Relaxed structures from a DFT study of gaseous TeCl(NH2); name: amidochlorotellurium

They can include metastable forms and fragments. An ion may have rearranged or come apart. Learned potentials proposed many of the starting structures.

The neutral form of TeCl(NH2) (1 Cl, 2 H, 1 N and 1 Te atoms, singlet), relaxed in ωB97X-D3(BJ):
5
pbc="F F F"
Te 0.434 -0.529 -1.22
Cl -1.658 0.417 -1.713
N 0.599 -0.13 0.699
H 0.683 0.848 0.934
H -0.058 -0.605 1.301

The cation of TeCl(NH2) (1 Cl, 2 H, 1 N and 1 Te atoms, charge +1, doublet), relaxed in ωB97X-D3(BJ):
5
pbc="F F F"
Te 0.726 0.486 -1.086
Cl 2.262 -0.688 0.053
N -0.728 0.134 0.123
H -0.604 -0.433 0.952
H -1.657 0.5 -0.042

The anion of TeCl(NH2) (1 Cl, 2 H, 1 N and 1 Te atoms, charge -1, doublet), relaxed in ωB97X-D3(BJ):
5
pbc="F F F"
Te 0.002 0.104 -0.957
Cl -1.837 0.053 -3.062
N 0.761 0.009 0.985
H 0.412 0.727 1.605
H 0.662 -0.894 1.429
